Relaxed structures: P-6m2 InSe(0001) on P4mm BaTiO3(100)

6 cells of InSe(0001) on 5 of BaTiO3(100), with [1-210] along [001]; the film is strained by +0.3% and −5.0% in the plane and +1.7% along its normal. The learned potential PET-MAD placed the film on the substrate, for up to three pairs of terminations. DFT then relaxed up to 6 Å on each side of the interface, with the rest of the substrate held and the rest of the film rigid, and the same atoms of each slab alone.

The interface (25 Ba, 48 In, 75 O, 48 Se and 25 Ti atoms), relaxed in r2SCAN+rVV10:
221
Lattice="0 4.0379 0 -19.8808 0 0 0 0 67.2" pbc="T T F"
O -19.785 1.929 7.426
O -15.808 1.929 7.426
O -11.832 1.929 7.426
O -7.856 1.929 7.426
O -3.88 1.929 7.426
O -17.846 3.887 7.448
O -13.87 3.887 7.448
O -9.893 3.887 7.448
O -5.917 3.887 7.448
O -1.941 3.887 7.448
Ti -17.969 2.096 7.558
Ti -13.993 2.096 7.558
Ti -10.016 2.096 7.558
Ti -6.04 2.096 7.558
Ti -2.064 2.096 7.558
Ba -15.923 0.009 9.359
Ba -11.947 0.009 9.359
Ba -7.971 0.009 9.359
Ba -3.995 0.009 9.359
Ba -0.019 0.009 9.359
O -17.87 1.966 9.438
O -13.894 1.966 9.438
O -9.918 1.966 9.438
O -5.942 1.966 9.438
O -1.966 1.966 9.438
O -19.833 1.962 11.426
O -15.857 1.962 11.426
O -11.88 1.962 11.426
O -7.904 1.962 11.426
O -3.928 1.962 11.426
Ti -17.962 2.101 11.443
Ti -13.986 2.101 11.443
Ti -10.009 2.101 11.443
Ti -6.033 2.101 11.443
Ti -2.057 2.101 11.443
O -17.873 3.935 11.428
O -13.897 3.935 11.428
O -9.921 3.935 11.428
O -5.945 3.935 11.428
O -1.969 3.935 11.428
Ba -15.905 0.013 13.412
Ba -11.928 0.013 13.412
Ba -7.952 0.013 13.412
Ba -3.976 0.013 13.412
Ba 0 0.013 13.412
O -17.893 1.974 13.412
O -13.917 1.974 13.412
O -9.94 1.974 13.412
O -5.964 1.974 13.412
O -1.988 1.974 13.412
O -15.905 1.974 15.399
O -11.928 1.974 15.399
O -7.952 1.974 15.399
O -3.976 1.974 15.399
O 0 1.974 15.399
Ti -17.893 2.087 15.399
Ti -13.917 2.087 15.399
Ti -9.94 2.087 15.399
Ti -5.964 2.087 15.399
Ti -1.988 2.087 15.399
O -17.893 3.953 15.399
O -13.917 3.953 15.399
O -9.94 3.953 15.399
O -5.964 3.953 15.399
O -1.988 3.953 15.399
Ba -15.905 0.013 17.388
Ba -11.928 0.013 17.388
Ba -7.952 0.013 17.388
Ba -3.976 0.013 17.388
Ba 0 0.013 17.388
O -17.893 1.974 17.388
O -13.917 1.974 17.388
O -9.94 1.974 17.388
O -5.964 1.974 17.388
O -1.988 1.974 17.388
O -15.905 1.974 19.376
O -11.928 1.974 19.376
O -7.952 1.974 19.376
O -3.976 1.974 19.376
O 0 1.974 19.376
Ti -17.893 2.087 19.376
Ti -13.917 2.087 19.376
Ti -9.94 2.087 19.376
Ti -5.964 2.087 19.376
Ti -1.988 2.087 19.376
O -17.893 3.953 19.376
O -13.917 3.953 19.376
O -9.94 3.953 19.376
O -5.964 3.953 19.376
O -1.988 3.953 19.376
Ba -15.899 0.012 21.34
Ba -11.925 0.011 21.341
Ba -7.95 0.011 21.34
Ba -3.97 0.012 21.343
Ba 0 0.012 21.343
O -17.9 1.973 21.34
O -13.918 1.974 21.339
O -9.945 1.974 21.339
O -5.964 1.973 21.34
O -1.991 1.975 21.344
O -15.913 1.982 23.363
O -11.936 1.98 23.371
O -7.959 1.983 23.361
O -3.981 1.979 23.376
O -0.011 1.979 23.376
Ti -17.879 2.077 23.392
Ti -13.894 2.075 23.401
Ti -9.927 2.074 23.399
Ti -5.941 2.075 23.394
Ti -1.971 2.076 23.407
O -17.902 3.969 23.372
O -13.914 3.971 23.377
O -9.947 3.971 23.376
O -5.956 3.97 23.372
O -1.99 3.97 23.389
Ba -15.899 0.017 25.233
Ba -7.943 0.016 25.229
Ba -19.875 0.02 25.269
Ba -11.92 0.019 25.271
Ba -3.965 0.02 25.272
O -17.893 1.97 25.277
O -13.919 1.972 25.283
O -9.943 1.972 25.282
O -5.973 1.971 25.278
O -1.993 1.973 25.295
Se -5.203 2.024 28.55
Se -1.897 0.004 28.584
Se -18.476 2.025 28.556
Se -11.841 2.025 28.58
Se -15.15 0.004 28.656
Se -8.52 0.004 28.667
In -19.514 0.005 29.919
In -12.875 0.005 29.936
In -6.215 0.005 29.922
In -16.249 2.023 29.937
In -9.603 2.023 29.943
In -2.954 2.023 29.909
In -19.518 0.005 32.703
In -12.888 0.005 32.713
In -6.255 0.005 32.705
In -16.207 2.024 32.71
In -9.575 2.024 32.714
In -2.944 2.024 32.697
Se -15.149 0.005 34.021
Se -8.522 0.005 34.021
Se -1.895 0.005 34.021
Se -18.462 2.024 34.021
Se -11.835 2.024 34.021
Se -5.208 2.024 34.021
Se -19.549 0.006 37.191
Se -12.922 0.006 37.191
Se -6.295 0.006 37.191
Se -16.235 2.025 37.191
Se -9.608 2.025 37.191
Se -2.981 2.025 37.191
In -17.293 0.006 38.507
In -10.666 0.006 38.507
In -4.039 0.006 38.507
In -13.98 2.025 38.507
In -7.353 2.025 38.507
In -0.726 2.025 38.507
In -17.291 0.001 41.293
In -10.664 0.001 41.293
In -4.037 0.001 41.293
In -13.978 2.02 41.293
In -7.351 2.02 41.293
In -0.724 2.02 41.293
Se -19.545 0.002 42.611
Se -12.918 0.002 42.611
Se -6.291 0.002 42.611
Se -16.232 2.021 42.611
Se -9.605 2.021 42.611
Se -2.978 2.021 42.611
Se -15.152 0.007 45.779
Se -8.525 0.007 45.779
Se -1.898 0.007 45.779
Se -18.465 2.026 45.779
Se -11.838 2.026 45.779
Se -5.211 2.026 45.779
In -19.521 0.007 47.094
In -12.894 0.007 47.094
In -6.267 0.007 47.094
In -16.208 2.026 47.094
In -9.581 2.026 47.094
In -2.954 2.026 47.094
In -19.52 0.004 49.879
In -12.893 0.004 49.879
In -6.266 0.004 49.879
In -16.206 2.023 49.879
In -9.579 2.023 49.879
In -2.952 2.023 49.879
Se -15.149 0.005 51.196
Se -8.522 0.005 51.196
Se -1.895 0.005 51.196
Se -18.462 2.024 51.196
Se -11.835 2.024 51.196
Se -5.208 2.024 51.196
Se -19.549 0.006 54.367
Se -12.922 0.006 54.367
Se -6.295 0.006 54.367
Se -16.235 2.025 54.367
Se -9.608 2.025 54.367
Se -2.981 2.025 54.367
In -17.293 0.006 55.683
In -10.666 0.006 55.683
In -4.039 0.006 55.683
In -13.98 2.025 55.683
In -7.353 2.025 55.683
In -0.726 2.025 55.683
In -13.971 2.017 58.467
In -7.344 2.017 58.467
In -0.717 2.017 58.467
In -17.284 4.036 58.467
In -10.657 4.036 58.467
In -4.03 4.036 58.467
Se -16.229 2.016 59.785
Se -9.602 2.016 59.785
Se -2.975 2.016 59.785
Se -19.542 4.035 59.785
Se -12.915 4.035 59.785
Se -6.288 4.035 59.785

The strained slab of P-6m2 InSe(0001) alone (48 In and 48 Se atoms), relaxed in r2SCAN+rVV10:
96
Lattice="0 4.0379 0 -19.8808 0 0 0 0 44.8" pbc="T T F"
Se -15.144 0.009 6.811
Se -8.518 0.009 6.81
Se -1.89 0.008 6.808
Se -18.459 2.028 6.81
Se -11.83 2.028 6.809
Se -5.204 2.027 6.808
In -19.515 0.008 8.13
In -12.886 0.008 8.129
In -6.261 0.008 8.129
In -16.201 2.027 8.13
In -9.574 2.027 8.129
In -2.948 2.026 8.127
In -19.517 0.014 10.916
In -12.89 0.014 10.915
In -6.264 0.015 10.915
In -16.203 2.034 10.916
In -9.576 2.034 10.916
In -2.949 2.034 10.915
Se -15.149 0.015 12.228
Se -8.522 0.015 12.228
Se -1.895 0.015 12.228
Se -18.463 2.034 12.228
Se -11.836 2.034 12.228
Se -5.209 2.034 12.228
Se -19.549 0.016 15.399
Se -12.922 0.016 15.399
Se -6.295 0.016 15.399
Se -16.236 2.035 15.399
Se -9.609 2.035 15.399
Se -2.982 2.035 15.399
In -17.294 0.015 16.715
In -10.667 0.015 16.715
In -4.04 0.015 16.715
In -13.98 2.034 16.715
In -7.353 2.034 16.715
In -0.726 2.034 16.715
In -17.291 0.011 19.5
In -10.665 0.011 19.5
In -4.038 0.011 19.5
In -13.978 2.03 19.5
In -7.351 2.03 19.5
In -0.724 2.03 19.5
Se -19.546 0.012 20.819
Se -12.919 0.012 20.819
Se -6.292 0.012 20.819
Se -16.232 2.031 20.819
Se -9.605 2.031 20.819
Se -2.978 2.031 20.819
Se -15.152 0.017 23.987
Se -8.525 0.017 23.987
Se -1.898 0.017 23.987
Se -18.465 2.036 23.987
Se -11.839 2.036 23.987
Se -5.212 2.036 23.987
In -19.521 0.017 25.302
In -12.895 0.017 25.302
In -6.268 0.017 25.302
In -16.208 2.036 25.302
In -9.581 2.036 25.302
In -2.954 2.036 25.302
In -19.52 0.014 28.087
In -12.893 0.014 28.087
In -6.266 0.014 28.087
In -16.206 2.033 28.087
In -9.579 2.033 28.087
In -2.953 2.033 28.087
Se -15.149 0.015 29.404
Se -8.522 0.015 29.404
Se -1.895 0.015 29.404
Se -18.463 2.034 29.404
Se -11.836 2.034 29.404
Se -5.209 2.034 29.404
Se -19.549 0.016 32.575
Se -12.922 0.016 32.575
Se -6.295 0.016 32.575
Se -16.236 2.035 32.575
Se -9.609 2.035 32.575
Se -2.982 2.035 32.575
In -17.294 0.015 33.891
In -10.667 0.015 33.891
In -4.04 0.015 33.891
In -13.98 2.034 33.891
In -7.353 2.034 33.891
In -0.726 2.034 33.891
In -17.285 0.008 36.675
In -10.658 0.008 36.675
In -4.031 0.008 36.675
In -13.971 2.027 36.675
In -7.344 2.027 36.675
In -0.717 2.027 36.675
Se -19.543 0.007 37.992
Se -12.916 0.007 37.992
Se -6.289 0.007 37.992
Se -16.229 2.026 37.992
Se -9.602 2.026 37.992
Se -2.975 2.026 37.992

The interface (25 Ba, 48 In, 75 O, 48 Se and 25 Ti atoms), relaxed in r2SCAN+rVV10:
221
Lattice="0 4.0379 0 -19.8808 0 0 0 0 67.2" pbc="T T F"
Ba -19.871 0.02 7.642
Ba -15.895 0.02 7.642
Ba -11.919 0.02 7.642
Ba -7.943 0.02 7.642
Ba -3.966 0.02 7.642
O -17.9 1.968 7.597
O -13.924 1.968 7.597
O -9.947 1.968 7.597
O -5.971 1.968 7.597
O -1.995 1.968 7.597
O -15.913 1.98 9.507
O -11.937 1.98 9.507
O -7.961 1.98 9.507
O -3.985 1.98 9.507
O -0.009 1.98 9.507
Ti -17.877 2.074 9.49
Ti -13.901 2.074 9.49
Ti -9.925 2.074 9.49
Ti -5.949 2.074 9.49
Ti -1.972 2.074 9.49
O -17.895 3.969 9.5
O -13.919 3.969 9.5
O -9.943 3.969 9.5
O -5.966 3.969 9.5
O -1.99 3.969 9.5
Ba -19.877 0.014 11.547
Ba -15.901 0.014 11.547
Ba -11.925 0.014 11.547
Ba -7.949 0.014 11.547
Ba -3.973 0.014 11.547
O -17.895 1.972 11.537
O -13.919 1.972 11.537
O -9.943 1.972 11.537
O -5.966 1.972 11.537
O -1.99 1.972 11.537
O -15.905 1.974 13.508
O -11.928 1.974 13.508
O -7.952 1.974 13.508
O -3.976 1.974 13.508
O 0 1.974 13.508
Ti -17.893 2.087 13.508
Ti -13.917 2.087 13.508
Ti -9.94 2.087 13.508
Ti -5.964 2.087 13.508
Ti -1.988 2.087 13.508
O -17.893 3.953 13.508
O -13.917 3.953 13.508
O -9.94 3.953 13.508
O -5.964 3.953 13.508
O -1.988 3.953 13.508
Ba -15.905 0.013 15.496
Ba -11.928 0.013 15.496
Ba -7.952 0.013 15.496
Ba -3.976 0.013 15.496
Ba 0 0.013 15.496
O -17.893 1.974 15.496
O -13.917 1.974 15.496
O -9.94 1.974 15.496
O -5.964 1.974 15.496
O -1.988 1.974 15.496
O -15.905 1.974 17.484
O -11.928 1.974 17.484
O -7.952 1.974 17.484
O -3.976 1.974 17.484
O 0 1.974 17.484
Ti -17.893 2.087 17.484
Ti -13.917 2.087 17.484
Ti -9.94 2.087 17.484
Ti -5.964 2.087 17.484
Ti -1.988 2.087 17.484
O -17.893 3.953 17.484
O -13.917 3.953 17.484
O -9.94 3.953 17.484
O -5.964 3.953 17.484
O -1.988 3.953 17.484
Ba -15.905 0.013 19.472
Ba -11.928 0.013 19.472
Ba -7.952 0.013 19.472
Ba -3.976 0.013 19.472
Ba 0 0.013 19.472
O -17.893 1.974 19.472
O -13.917 1.974 19.472
O -9.94 1.974 19.472
O -5.964 1.974 19.472
O -1.988 1.974 19.472
Ti -17.947 2.102 21.434
Ti -10.011 2.102 21.436
Ti -6.021 2.1 21.446
Ti -2.058 2.101 21.439
O -9.929 3.939 21.444
O -19.836 1.966 21.46
O -15.861 1.963 21.456
O -11.896 1.966 21.454
O -7.901 1.967 21.455
O -3.938 1.963 21.457
Ti -13.976 2.101 21.452
O -17.873 3.938 21.451
O -13.905 3.938 21.462
O -5.942 3.939 21.461
O -1.98 3.938 21.454
O -17.841 1.964 23.439
O -9.918 1.958 23.412
O -1.987 1.964 23.446
Ba -15.902 0.008 23.537
Ba -11.96 0.009 23.532
Ba -7.957 0.009 23.499
Ba -4.009 0.007 23.549
Ba -0.018 0.003 23.503
O -13.899 1.97 23.478
O -5.939 1.968 23.477
Ti -17.968 2.094 25.298
Ti -9.998 2.101 25.28
Ti -2.056 2.094 25.315
O -9.89 3.9 25.328
O -19.792 1.929 25.366
O -11.815 1.934 25.44
O -7.899 1.934 25.429
Ti -13.99 2.102 25.383
Ti -6.066 2.101 25.372
O -17.866 3.893 25.405
O -1.925 3.89 25.421
O -15.82 1.931 25.483
O -3.88 1.931 25.476
O -13.874 3.89 25.471
O -5.942 3.887 25.47
Se -13.315 1.928 28.41
Se -6.593 1.927 28.413
Se -16.619 3.955 28.406
Se -9.963 3.955 28.431
Se -3.327 3.956 28.418
Se -0.036 1.933 28.461
In -11.042 1.937 29.734
In -14.381 3.947 29.725
In -7.682 3.946 29.706
In -17.64 1.936 29.755
In -4.339 1.937 29.752
In -1.087 3.951 29.763
In -17.647 1.933 32.526
In -11.026 1.933 32.522
In -4.385 1.933 32.524
In -14.334 3.952 32.514
In -7.695 3.952 32.509
In -1.077 3.952 32.527
Se -13.277 1.933 33.836
Se -6.651 1.933 33.836
Se -0.024 1.933 33.836
Se -16.591 3.952 33.836
Se -9.964 3.952 33.836
Se -3.337 3.952 33.836
Se -17.677 1.934 37.006
Se -11.05 1.934 37.006
Se -4.423 1.934 37.006
Se -14.364 3.953 37.006
Se -7.737 3.953 37.006
Se -1.11 3.953 37.006
In -15.422 1.934 38.322
In -8.795 1.934 38.322
In -2.168 1.934 38.322
In -18.735 3.953 38.322
In -12.108 3.953 38.322
In -5.481 3.953 38.322
In -15.419 1.93 41.108
In -8.793 1.93 41.108
In -2.166 1.93 41.108
In -18.733 3.948 41.108
In -12.106 3.948 41.108
In -5.479 3.948 41.108
Se -17.674 1.93 42.426
Se -11.047 1.93 42.426
Se -4.42 1.93 42.426
Se -14.36 3.949 42.426
Se -7.733 3.949 42.426
Se -1.106 3.949 42.426
Se -13.28 1.936 45.594
Se -6.653 1.936 45.594
Se -0.026 1.936 45.594
Se -16.594 3.955 45.594
Se -9.967 3.955 45.594
Se -3.34 3.955 45.594
In -17.65 1.936 46.909
In -11.023 1.936 46.909
In -4.396 1.936 46.909
In -14.336 3.955 46.909
In -7.709 3.955 46.909
In -1.082 3.955 46.909
In -17.648 1.933 49.694
In -11.021 1.933 49.694
In -4.394 1.933 49.694
In -14.335 3.952 49.694
In -7.708 3.952 49.694
In -1.081 3.952 49.694
Se -13.277 1.933 51.012
Se -6.651 1.933 51.012
Se -0.024 1.933 51.012
Se -16.591 3.952 51.012
Se -9.964 3.952 51.012
Se -3.337 3.952 51.012
Se -17.677 1.934 54.182
Se -11.05 1.934 54.182
Se -4.423 1.934 54.182
Se -14.364 3.953 54.182
Se -7.737 3.953 54.182
Se -1.11 3.953 54.182
In -15.422 1.934 55.498
In -8.795 1.934 55.498
In -2.168 1.934 55.498
In -18.735 3.953 55.498
In -12.108 3.953 55.498
In -5.481 3.953 55.498
In -15.413 1.927 58.282
In -8.786 1.927 58.282
In -2.159 1.927 58.282
In -18.726 3.946 58.282
In -12.099 3.946 58.282
In -5.472 3.946 58.282
Se -17.671 1.925 59.6
Se -11.044 1.925 59.6
Se -4.417 1.925 59.6
Se -14.357 3.945 59.6
Se -7.73 3.945 59.6
Se -1.103 3.945 59.6
